Relaxed surfaces of N3Ti4Ga2 (R-3m)

Miller indices refer to the conventional cell with roughly a = 3.0 Å, c = 41.7 Å. A slab's termination, or an adsorbate's site, needn't be the most stable one. Unless it was free, the lattice is the bulk crystal's, which may come from another functional.

A (0001) slab (2 Ga, 3 N and 4 Ti atoms), relaxed in RPBE:
9
Lattice="3.0271 0 0 -1.5136 2.6216 0 0 0 26.3364" pbc="T T F"
Ga 0 0 7.297
Ti 1.514 0.874 9.545
N 0 1.748 10.684
Ti 0 0 11.902
N 1.514 0.874 13.168
Ti 0 1.748 14.435
N 0 0 15.652
Ti 1.514 0.874 16.791
Ga 0 1.748 19.04

A (0001) slab with CO added as an adsorbate (1 C, 6 Ga, 9 N, 1 O and 12 Ti atoms), relaxed in RPBE with the first 18 atoms held:
29
Lattice="0 5.2432 0 -4.5407 2.6216 0 0 0 26.3364" pbc="T T F"
Ga 0 0 6.047
Ga -1.514 2.622 6.047
Ga -3.027 5.243 6.047
Ti -1.514 0.874 8.295
Ti -3.027 3.495 8.295
Ti 0 3.495 8.295
N -3.027 1.748 9.434
N 0 1.748 9.434
N -1.514 4.369 9.434
Ti 0 0 10.652
Ti -1.514 2.622 10.652
Ti -3.027 5.243 10.652
N -1.514 0.874 11.918
N -3.027 3.495 11.918
N 0 3.495 11.918
Ti -3.027 1.748 13.185
Ti 0 1.748 13.185
Ti -1.514 4.369 13.185
N -4.535 2.618 14.398
N -1.52 2.623 14.412
N -3.031 5.248 14.412
Ti -1.505 0.869 15.523
Ti -3.042 3.497 15.545
Ti -0.009 3.507 15.544
Ga -2.954 1.706 17.658
Ga -1.509 4.348 17.83
Ga -4.516 4.379 17.834
C -0.622 5.597 19.419
O -0.636 5.605 20.599

A (0001) slab with CO added as an adsorbate (1 C, 6 Ga, 9 N, 1 O and 12 Ti atoms), relaxed in RPBE with the first 18 atoms held:
29
Lattice="0 5.2432 0 -4.5407 2.6216 0 0 0 26.3364" pbc="T T F"
Ga 0 0 6.047
Ga -1.514 2.622 6.047
Ga -3.027 5.243 6.047
Ti -1.514 0.874 8.295
Ti -3.027 3.495 8.295
Ti 0 3.495 8.295
N -3.027 1.748 9.434
N 0 1.748 9.434
N -1.514 4.369 9.434
Ti 0 0 10.652
Ti -1.514 2.622 10.652
Ti -3.027 5.243 10.652
N -1.514 0.874 11.918
N -3.027 3.495 11.918
N 0 3.495 11.918
Ti -3.027 1.748 13.185
Ti 0 1.748 13.185
Ti -1.514 4.369 13.185
N -1.518 2.624 14.402
N -3.022 5.246 14.402
N 0 5.238 14.402
Ti -3.024 3.493 15.539
Ti 0 3.5 15.539
Ti -1.517 6.115 15.539
Ga 0 1.748 17.69
Ga -3.027 1.748 17.774
Ga -1.514 4.369 17.774
C 0 1.748 19.733
O 0 1.748 20.887

A (0001) slab with CO added as an adsorbate (1 C, 6 Ga, 9 N, 1 O and 12 Ti atoms), relaxed in RPBE with the first 18 atoms held:
29
Lattice="0 5.2432 0 -4.5407 2.6216 0 0 0 26.3364" pbc="T T F"
Ga 0 0 6.047
Ga -1.514 2.622 6.047
Ga -3.027 5.243 6.047
Ti -1.514 0.874 8.295
Ti -3.027 3.495 8.295
Ti 0 3.495 8.295
N -3.027 1.748 9.434
N 0 1.748 9.434
N -1.514 4.369 9.434
Ti 0 0 10.652
Ti -1.514 2.622 10.652
Ti -3.027 5.243 10.652
N -1.514 0.874 11.918
N -3.027 3.495 11.918
N 0 3.495 11.918
Ti -3.027 1.748 13.185
Ti 0 1.748 13.185
Ti -1.514 4.369 13.185
N 0 0 14.393
N -1.514 2.622 14.41
N -3.027 5.243 14.41
Ti -1.5 0.866 15.536
Ti -3.041 3.487 15.536
Ti 0 3.512 15.536
Ga -2.99 1.726 17.801
Ga 0 1.791 17.801
Ga -1.551 4.348 17.801
C 0 0 19.395
O 0 0 20.571
